Relaxed structures from a DFT study of F on O's site in amorphous In-Ga-Zn oxide (In:Ga:Zn = 3:2:1)

They can include metastable forms and reference structures, such as a clean host or a free molecule. Learned potentials proposed many of the starting structures, and made any amorphous part.

A periodic cell (FGa24In36O101Zn12, charge +1), relaxed in r2SCAN:
174
Lattice="13.0751 0 0 0 13.0751 0 0 0 13.0751" pbc="T T T"
O 6.479 3.041 0.019
O 8.768 9.32 0.012
O 11.699 0.376 0.401
In 7.808 7.421 0.419
In 8.148 1.918 0.578
In 12.226 2.353 0.655
Zn 12.544 7.399 0.739
O 1.113 1.187 0.786
Zn 2.287 2.831 0.767
In 9.419 4.723 0.845
O 4.189 6.066 0.828
O 6.001 8.57 0.928
O 1.01 11.576 0.924
In 7.101 12.119 1.048
O 0.462 3.87 1.107
O 10.704 11.134 1.139
In 5.572 4.447 1.298
O 3.172 9.071 1.342
O 7.444 5.487 1.355
O 3.502 12.995 1.501
Ga 4.483 7.727 1.607
In 12.571 10.264 1.593
Ga 9.585 9.651 1.733
O 9.032 0.426 1.771
O 11.157 8.413 1.823
O 6.543 0.863 1.986
O 3.949 3.136 2.039
Ga 1.693 12.964 2.128
Zn 4.665 1.235 2.257
O 0.569 6.859 2.268
O 7.976 10.78 2.29
O 10.906 5.094 2.376
O 8.532 8.082 2.411
In 10.919 12.93 2.397
O 8.595 3.171 2.476
Ga 3.357 10.354 2.742
O 11.748 2.098 2.842
In 0.024 4.929 2.786
In 6.745 9.133 3.008
O 5.157 10.656 2.992
O 12.857 12.655 3.125
In 10.258 7.01 3.211
O 5.322 7.57 3.286
Zn 10.358 3.441 3.366
O 1.682 1.338 3.457
Zn 7.633 4.643 3.468
O 5.62 4.703 3.491
O 2.321 11.692 3.477
In 8.101 1.085 3.555
O 0.011 9.791 3.603
O 1.863 4.422 3.662
O 10.086 10.119 3.675
Ga 3.682 4.147 3.808
In 1.139 7.958 3.827
O 2.897 9.049 4.001
Ga 12.974 1.369 4.077
Zn 8.634 11.306 4.158
O 4.661 0.556 4.271
O 8.97 5.756 4.293
O 9.86 12.979 4.28
Ga 5.368 6.319 4.646
Ga 11.467 9.511 4.634
Ga 2.95 1.153 4.731
O 11.525 7.698 4.825
In 0.66 11.571 4.812
In 5.5 11.668 4.755
O 7.437 2.558 4.907
O 12.392 5.048 4.934
O 7.199 9.96 4.916
O 7.284 12.698 4.96
O 3.735 5.661 5.1
O 3.709 2.821 5.177
O 10.333 2.859 5.199
Zn 1.386 4.291 5.469
O 12.611 0.226 5.63
In 5.594 1.989 5.643
O 0.265 2.629 5.552
O 1.369 7.554 5.806
Ga 3.01 9.421 5.777
Ga 11.79 3.617 5.994
O 6.6 6.318 5.971
O 11.97 10.679 5.98
O 2.154 0.285 6.116
Ga 8.786 2.72 6.208
O 4.22 10.928 6.193
In 10.721 12.618 6.189
In 8.711 6.354 6.265
In 12.582 6.612 6.43
O 1.623 10.485 6.411
Ga 8.076 9.761 6.542
O 4.082 8.245 6.64
O 9.101 8.338 6.834
O 9.218 11.259 6.881
Zn 0.621 1.23 6.963
O 8.505 4.311 6.98
In 2.96 6.461 7.017
O 5.726 0.497 7.148
O 9.032 1.117 7.087
O 1.159 5.16 7.16
In 7.563 12.593 7.214
F 5.94 3.154 7.374
O 10.588 6.261 7.47
Zn 6.313 5.261 7.645
O 6.815 10.58 7.626
In 2.963 12.14 7.562
In 0.034 10.015 7.734
O 11.635 3.746 7.788
In 5.06 9.589 7.912
O 4.456 5.397 8.094
O 12.783 7.931 8.073
O 11.07 12.92 8.283
In 10.551 8.069 8.57
In 9.696 4.61 8.689
O 0.502 1.742 8.772
In 0.424 3.917 8.791
O 7.761 5.973 8.784
O 0.972 11.707 8.798
O 3.391 0.619 8.916
In 5.278 1.454 8.921
O 11.379 10.023 8.911
O 3.562 10.646 8.92
Ga 9.713 1.038 9.035
O 2.608 7.34 8.987
Zn 9.919 11.292 8.953
O 5.628 8.046 9.2
O 8.385 12.706 9.285
O 2.43 3.586 9.432
O 9.324 2.719 9.531
Ga 4.011 4.482 9.6
O 8.836 8.51 9.725
In 12.61 0.095 9.791
Ga 7.31 7.421 9.768
O 5.199 3.164 10.041
In 0.763 7.278 9.985
Ga 2.109 10.834 10.045
Ga 4.086 7.464 10.068
In 2.329 1.758 10.334
O 0.273 5.306 10.305
O 0.973 9.386 10.398
O 10.389 4.912 10.572
O 11.558 7.749 10.603
O 5.942 0.549 10.698
O 10.745 0.814 10.694
Ga 7.311 12.449 10.826
O 4.22 5.802 10.923
O 7.089 10.62 10.894
O 9.959 10.773 10.981
Zn 10.62 2.945 11.085
In 11.996 9.769 11.09
O 1.11 0.371 11.163
Ga 8.588 9.539 11.27
O 3.969 8.657 11.488
O 12.356 11.746 11.538
Ga 10.913 6.297 11.568
O 7.04 7.898 11.551
Zn 5.412 2.258 11.743
O 12.521 3.013 11.729
O 2.674 11.121 11.759
O 3.603 1.583 12.067
Ga 0.369 4.59 12.11
O 1.771 7.101 12.057
In 5.686 9.573 12.102
In 10.345 12.433 12.235
O 2.23 4.223 12.375
Ga 3.063 5.849 12.393
O 8.209 12.993 12.411
In 2.107 9.153 12.511
In 3.807 12.657 12.565
Ga 0.374 12.817 12.74
O 12.225 5.845 12.779
O 9.546 6.447 12.82
O 5.514 11.51 12.949
O 9.936 2.915 13.041
O 13.066 9.124 12.979

A periodic cell (FGa24In36O101Zn12, charge +1), relaxed in HSE06:
174
Lattice="13.0751 0 0 0 13.0751 0 0 0 13.0751" pbc="T T T"
O 6.448 3.022 0.049
O 8.78 9.305 0.004
O 11.688 0.383 0.391
In 7.813 7.42 0.408
In 8.136 1.947 0.622
In 12.217 2.351 0.667
O 1.103 1.209 0.796
O 4.195 6.067 0.825
Zn 12.551 7.407 0.755
Zn 2.197 2.924 0.931
In 9.427 4.736 0.86
O 6.005 8.563 0.922
O 0.993 11.602 0.915
In 7.116 12.124 1.024
O 0.399 3.87 1.195
O 10.706 11.14 1.163
In 5.559 4.449 1.299
O 7.436 5.489 1.342
O 3.177 9.065 1.343
O 3.49 13.009 1.499
Ga 4.49 7.726 1.605
In 12.571 10.281 1.578
Ga 9.584 9.645 1.727
O 9.033 0.461 1.79
O 11.151 8.413 1.824
O 6.546 0.842 1.988
O 3.942 3.148 2.065
Ga 1.685 12.967 2.121
Zn 4.668 1.234 2.255
O 0.563 6.874 2.301
O 7.967 10.783 2.27
O 10.884 5.114 2.404
O 8.519 8.081 2.39
In 10.914 12.943 2.392
O 8.584 3.207 2.478
O 11.722 2.063 2.841
In 0.009 4.967 2.836
Ga 3.345 10.331 2.754
In 6.747 9.134 2.994
O 5.139 10.632 3.014
O 12.847 12.654 3.12
In 10.246 7.041 3.224
O 5.32 7.579 3.286
Zn 10.35 3.423 3.359
Zn 7.646 4.733 3.409
O 1.68 1.325 3.465
O 5.619 4.724 3.48
O 2.303 11.675 3.458
In 8.088 1.046 3.569
O 13.069 9.806 3.584
O 1.869 4.428 3.666
O 10.054 10.061 3.684
Ga 3.687 4.158 3.828
In 1.1 7.979 3.858
O 2.868 9.043 4.016
Ga 12.967 1.359 4.069
Zn 8.631 11.281 4.15
O 4.664 0.549 4.281
O 8.945 5.83 4.308
O 9.86 12.948 4.274
Ga 5.364 6.326 4.644
Ga 11.464 9.513 4.623
Ga 2.955 1.147 4.731
In 5.498 11.66 4.75
O 11.555 7.703 4.815
In 0.653 11.571 4.796
O 7.449 2.498 4.92
O 7.195 9.936 4.903
O 12.4 5.051 4.956
O 7.28 12.662 4.954
O 3.744 5.661 5.118
O 3.724 2.809 5.169
O 10.342 2.865 5.2
O 0.256 2.623 5.538
Zn 1.384 4.287 5.473
O 12.607 0.215 5.615
In 5.599 1.986 5.642
O 1.349 7.518 5.808
Ga 3.022 9.448 5.778
Ga 11.794 3.612 5.997
O 6.586 6.319 5.974
O 11.972 10.674 5.968
O 2.159 0.277 6.111
Ga 8.796 2.71 6.204
O 4.216 10.942 6.189
In 10.724 12.606 6.178
In 8.687 6.354 6.293
In 12.575 6.609 6.446
O 1.608 10.483 6.394
Ga 8.07 9.753 6.527
O 4.058 8.266 6.662
Zn 0.622 1.223 6.943
O 9.078 8.33 6.857
O 9.217 11.251 6.853
O 8.555 4.306 6.973
In 2.948 6.475 7.025
O 5.788 0.529 7.149
O 9.051 1.106 7.082
O 1.175 5.15 7.17
In 7.583 12.584 7.204
F 5.931 3.187 7.341
O 10.591 6.278 7.475
O 6.805 10.576 7.601
In 2.95 12.132 7.556
Zn 6.27 5.292 7.652
In 0.026 10.013 7.719
O 11.67 3.77 7.786
In 5.062 9.588 7.925
O 4.417 5.403 8.113
O 12.786 7.937 8.073
O 11.094 12.915 8.264
In 10.549 8.069 8.579
In 9.728 4.605 8.675
O 0.512 1.735 8.754
In 0.455 3.908 8.787
O 7.749 5.985 8.76
O 0.978 11.687 8.798
O 3.424 0.621 8.86
In 5.303 1.461 8.908
O 11.383 10.012 8.902
O 3.561 10.646 8.907
Zn 9.944 11.292 8.945
Ga 9.734 1.029 9.018
O 2.603 7.345 8.998
O 5.621 8.044 9.207
O 8.431 12.677 9.267
O 9.366 2.715 9.507
O 2.423 3.566 9.496
Ga 4 4.471 9.612
O 8.844 8.492 9.744
In 12.616 0.098 9.781
Ga 7.31 7.419 9.767
O 5.207 3.167 10.019
In 0.763 7.276 9.981
Ga 2.112 10.801 10.036
Ga 4.08 7.459 10.08
In 2.366 1.701 10.306
O 0.284 5.303 10.291
O 0.971 9.372 10.401
O 6.062 0.59 10.632
O 10.377 4.934 10.558
O 11.558 7.758 10.607
O 10.756 0.8 10.674
Ga 7.362 12.442 10.814
O 4.194 5.794 10.931
O 7.111 10.618 10.905
O 9.985 10.761 10.991
Zn 10.592 2.961 11.096
In 12.014 9.771 11.086
O 1.075 0.411 11.161
Ga 8.61 9.539 11.271
O 3.982 8.675 11.482
O 12.363 11.746 11.533
Ga 10.906 6.306 11.566
O 7.034 7.884 11.551
Zn 5.453 2.234 11.711
O 12.478 3.043 11.773
O 2.652 11.111 11.753
O 3.677 1.469 11.955
O 1.786 7.115 12.045
Ga 0.35 4.603 12.09
In 5.707 9.562 12.101
In 10.361 12.437 12.214
Ga 3.05 5.847 12.406
O 8.236 12.972 12.417
O 2.18 4.248 12.461
In 2.117 9.146 12.511
In 3.796 12.61 12.591
Ga 0.365 12.841 12.735
O 12.232 5.869 12.766
O 9.541 6.435 12.819
O 5.524 11.499 12.944
O 9.894 2.933 13.045
O 0.007 9.134 12.989

A periodic cell (FGa24In36O101Zn12, charge -1), relaxed in r2SCAN:
174
Lattice="13.0751 0 0 0 13.0751 0 0 0 13.0751" pbc="T T T"
O 6.499 3.115 0.009
O 8.76 9.303 0.038
O 5.505 11.389 0.003
O 11.702 0.378 0.406
In 7.81 7.417 0.453
In 8.126 1.917 0.577
In 12.227 2.352 0.645
Zn 2.367 2.746 0.572
Zn 12.548 7.443 0.735
O 1.092 1.202 0.758
O 4.185 6.095 0.826
In 9.401 4.72 0.872
O 1.027 11.586 0.872
O 6.016 8.546 0.976
O 0.428 3.892 1.062
O 10.695 11.138 1.145
In 7.096 12.114 1.082
In 5.577 4.485 1.311
O 3.202 9.107 1.301
O 7.45 5.506 1.393
O 3.508 13.034 1.355
Ga 4.47 7.743 1.632
In 12.581 10.316 1.586
O 9.037 0.455 1.795
O 11.152 8.427 1.831
Ga 9.578 9.661 1.762
O 6.553 0.907 1.911
O 3.951 3.173 1.996
Ga 1.738 12.966 2.058
Zn 4.657 1.261 2.155
O 0.541 6.853 2.26
O 7.976 10.777 2.312
O 10.893 5.1 2.395
O 8.528 8.09 2.449
In 10.907 12.928 2.403
O 8.595 3.192 2.497
O 11.744 2.118 2.848
In 0.013 4.914 2.763
Ga 3.373 10.338 2.751
In 6.734 9.151 3.066
O 5.155 10.661 3.062
O 12.841 12.629 3.106
In 10.259 7.02 3.224
O 5.298 7.577 3.319
O 1.649 1.321 3.413
Zn 10.355 3.444 3.395
O 2.325 11.7 3.416
Zn 7.627 4.625 3.54
O 5.615 4.705 3.497
In 8.096 1.109 3.561
O 1.838 4.426 3.649
O 13.051 9.825 3.598
O 10.056 10.135 3.692
Ga 3.656 4.12 3.776
In 1.031 7.965 3.836
O 2.833 8.999 3.942
O 4.617 0.603 4.06
Ga 12.956 1.347 4.063
Zn 8.605 11.338 4.191
O 8.971 5.777 4.328
O 9.871 13.005 4.287
Ga 11.444 9.551 4.648
Ga 2.932 1.116 4.662
Ga 5.338 6.309 4.662
O 11.567 7.725 4.813
In 0.679 11.589 4.812
In 5.464 11.765 4.813
O 7.393 2.583 4.907
O 7.294 12.739 4.914
O 12.375 5.04 4.95
O 7.212 9.98 4.96
O 3.638 2.797 5.147
O 3.728 5.596 5.108
O 10.292 2.877 5.236
O 0.251 2.61 5.547
Zn 1.376 4.264 5.458
O 12.583 0.217 5.619
In 5.527 1.933 5.582
Ga 2.937 9.31 5.743
O 1.379 7.482 5.782
Ga 11.783 3.599 6.009
O 6.59 6.312 5.97
O 11.883 10.714 6.003
O 2.154 0.195 6.05
O 4.173 10.754 6.094
Ga 8.726 2.718 6.236
In 10.652 12.654 6.215
In 8.688 6.41 6.289
O 1.527 10.36 6.312
In 12.585 6.605 6.444
O 4.055 8.14 6.589
Ga 8.051 9.845 6.606
O 5.241 0.14 6.657
Zn 0.65 1.166 6.933
O 9.082 8.399 6.873
O 8.455 4.329 6.992
In 2.971 6.376 7.031
O 9.102 11.373 6.981
O 8.992 1.127 7.126
O 1.159 5.129 7.161
F 5.932 3.074 7.294
In 3.368 12.294 7.441
In 7.354 12.697 7.425
O 10.569 6.286 7.464
Zn 6.365 5.177 7.616
In 0.009 10.065 7.717
O 6.738 10.583 7.683
O 11.632 3.766 7.804
In 5.011 9.511 7.841
O 4.511 5.352 8.097
O 12.777 7.95 8.07
O 11.057 12.962 8.294
In 10.547 8.092 8.582
O 0.563 1.755 8.72
In 9.692 4.626 8.683
In 0.436 3.916 8.809
O 7.771 5.99 8.779
O 3.555 10.686 8.804
O 0.9 11.739 8.776
O 11.357 10.043 8.913
O 3.586 0.638 8.965
In 5.598 1.295 8.987
O 2.626 7.31 8.982
Zn 9.906 11.318 8.971
Ga 9.695 1.055 9.07
O 5.629 8.029 9.187
O 2.447 3.623 9.446
O 9.306 2.747 9.55
O 8.453 12.688 9.462
Ga 4.076 4.431 9.601
In 12.625 0.133 9.762
Ga 7.303 7.417 9.789
O 8.839 8.493 9.777
Ga 2.119 10.913 9.941
O 5.224 3.077 10.031
In 0.776 7.304 9.982
Ga 4.101 7.443 10.069
In 2.417 1.754 10.263
O 0.265 5.331 10.3
O 1.012 9.426 10.379
O 10.374 4.952 10.567
O 11.566 7.776 10.607
O 10.776 0.864 10.704
O 4.247 5.781 10.923
Ga 7.281 12.439 10.922
O 7.106 10.603 10.953
O 10.007 10.75 11.036
O 1.117 0.447 11.123
O 5.759 0.39 11.084
Zn 10.607 2.981 11.093
In 12.031 9.8 11.08
Ga 8.621 9.548 11.303
O 3.985 8.668 11.46
O 12.379 11.785 11.519
Ga 10.903 6.328 11.572
O 7.008 7.837 11.579
O 12.497 3.049 11.718
O 2.728 11.2 11.654
Zn 5.355 2.337 11.796
O 1.796 7.16 12.035
O 3.532 1.704 12.127
Ga 0.354 4.613 12.124
In 5.706 9.526 12.144
In 10.363 12.463 12.218
O 2.213 4.283 12.365
Ga 3.066 5.888 12.382
In 3.989 12.7 12.421
In 2.135 9.24 12.459
O 8.236 12.99 12.459
Ga 0.41 12.845 12.693
O 12.228 5.896 12.769
O 9.543 6.442 12.838
O 9.911 2.924 13.042
O 0.01 9.161 12.975

A periodic cell (FGa24In36O101Zn12, charge -1), relaxed in HSE06:
174
Lattice="13.0751 0 0 0 13.0751 0 0 0 13.0751" pbc="T T T"
O 6.479 3.108 0.037
O 8.778 9.28 0.026
O 5.514 11.379 0.001
O 11.698 0.384 0.4
In 7.816 7.413 0.44
Zn 2.405 2.711 0.537
In 8.118 1.939 0.616
In 12.241 2.344 0.657
O 1.092 1.216 0.755
O 4.196 6.092 0.82
Zn 12.562 7.456 0.75
In 9.421 4.729 0.882
O 1.017 11.611 0.867
O 6.023 8.536 0.97
O 0.356 3.924 1.078
In 7.1 12.114 1.07
O 10.7 11.141 1.167
In 5.57 4.489 1.314
O 3.209 9.096 1.299
O 3.505 13.065 1.33
O 7.453 5.506 1.392
Ga 4.48 7.738 1.627
In 12.583 10.336 1.573
O 9.051 0.494 1.82
O 11.146 8.425 1.83
Ga 9.579 9.654 1.753
O 6.567 0.892 1.9
O 3.965 3.176 2
Ga 1.749 12.966 2.047
Zn 4.672 1.26 2.159
O 0.531 6.864 2.293
O 7.97 10.771 2.285
O 10.877 5.118 2.42
O 8.519 8.085 2.426
In 10.906 12.936 2.401
O 8.59 3.223 2.507
In 0.014 4.933 2.781
Ga 3.366 10.308 2.761
O 11.742 2.099 2.851
In 6.739 9.146 3.058
O 5.143 10.633 3.078
O 12.828 12.625 3.104
In 10.257 7.048 3.231
O 5.298 7.581 3.317
O 1.646 1.29 3.423
Zn 10.354 3.427 3.393
Zn 7.65 4.744 3.45
O 2.314 11.679 3.392
O 5.62 4.723 3.483
In 8.096 1.084 3.574
O 13.031 9.835 3.581
O 1.836 4.412 3.65
O 10.027 10.087 3.694
Ga 3.654 4.118 3.778
In 0.993 7.981 3.867
O 4.616 0.594 4.049
O 2.805 8.987 3.953
Ga 12.954 1.332 4.065
Zn 8.6 11.315 4.176
O 8.955 5.856 4.343
O 9.884 12.982 4.292
Ga 11.435 9.555 4.639
Ga 2.941 1.109 4.66
Ga 5.332 6.305 4.654
O 11.586 7.734 4.808
In 0.672 11.583 4.786
In 5.465 11.761 4.8
O 7.401 2.509 4.934
O 7.297 12.695 4.859
O 12.384 5.036 4.966
O 7.215 9.948 4.952
O 3.662 2.783 5.129
O 3.73 5.591 5.111
O 10.297 2.881 5.242
O 0.242 2.598 5.543
Zn 1.36 4.268 5.458
O 12.595 0.193 5.615
In 5.53 1.92 5.585
Ga 2.938 9.338 5.741
O 1.352 7.432 5.779
Ga 11.786 3.593 6.014
O 6.574 6.315 5.969
O 11.853 10.708 6
O 2.188 0.2 6.066
O 4.166 10.761 6.083
Ga 8.73 2.712 6.239
In 10.649 12.643 6.214
In 8.665 6.419 6.314
O 1.477 10.33 6.268
In 12.573 6.601 6.459
O 5.262 0.112 6.599
O 4.015 8.161 6.615
Ga 8.037 9.851 6.604
Zn 0.665 1.155 6.921
O 9.05 8.401 6.906
O 8.492 4.332 6.985
In 2.955 6.384 7.035
O 9.077 11.384 6.988
O 9 1.124 7.135
O 1.17 5.117 7.173
F 5.92 3.111 7.255
In 3.438 12.324 7.431
O 10.564 6.308 7.468
In 7.347 12.703 7.471
Zn 6.33 5.202 7.615
In 13.06 10.063 7.697
O 6.713 10.581 7.671
O 11.66 3.794 7.804
In 4.997 9.509 7.853
O 4.478 5.357 8.108
O 12.774 7.955 8.072
O 11.063 12.961 8.283
In 10.539 8.096 8.591
O 0.567 1.752 8.711
In 9.71 4.626 8.671
In 0.457 3.916 8.814
O 7.756 5.999 8.766
O 3.541 10.705 8.777
O 0.864 11.706 8.792
O 11.351 10.033 8.91
O 3.632 0.651 8.954
In 5.649 1.304 9.015
O 2.619 7.308 8.995
Zn 9.919 11.326 8.967
Ga 9.704 1.054 9.065
O 5.618 8.031 9.192
O 9.339 2.75 9.537
O 2.449 3.602 9.48
O 8.479 12.685 9.494
Ga 4.071 4.422 9.606
In 12.627 0.132 9.753
Ga 7.296 7.417 9.793
O 8.842 8.476 9.803
Ga 2.113 10.9 9.928
O 5.242 3.085 10.03
In 0.776 7.298 9.986
Ga 4.093 7.44 10.08
In 2.429 1.721 10.238
O 0.284 5.325 10.305
O 1.022 9.413 10.397
O 10.374 4.976 10.546
O 11.565 7.792 10.608
O 10.791 0.857 10.69
O 4.228 5.774 10.926
Ga 7.301 12.438 10.944
O 7.125 10.601 10.976
O 10.033 10.749 11.049
O 5.782 0.386 11.114
O 1.098 0.47 11.116
Zn 10.59 2.998 11.103
In 12.053 9.806 11.073
Ga 8.646 9.558 11.303
O 3.998 8.689 11.453
O 12.384 11.787 11.519
Ga 10.897 6.341 11.564
O 6.986 7.81 11.583
O 2.729 11.207 11.638
O 12.467 3.064 11.748
Zn 5.365 2.334 11.792
O 1.817 7.169 12.031
O 3.538 1.681 12.098
Ga 0.333 4.618 12.144
In 5.724 9.514 12.148
In 10.376 12.476 12.2
O 2.188 4.292 12.412
Ga 3.059 5.881 12.39
In 2.149 9.238 12.45
In 4.002 12.685 12.418
O 8.257 12.98 12.483
O 12.232 5.936 12.749
Ga 0.406 12.858 12.685
O 9.532 6.422 12.825
O 9.868 2.94 13.04
O 0.03 9.176 12.986
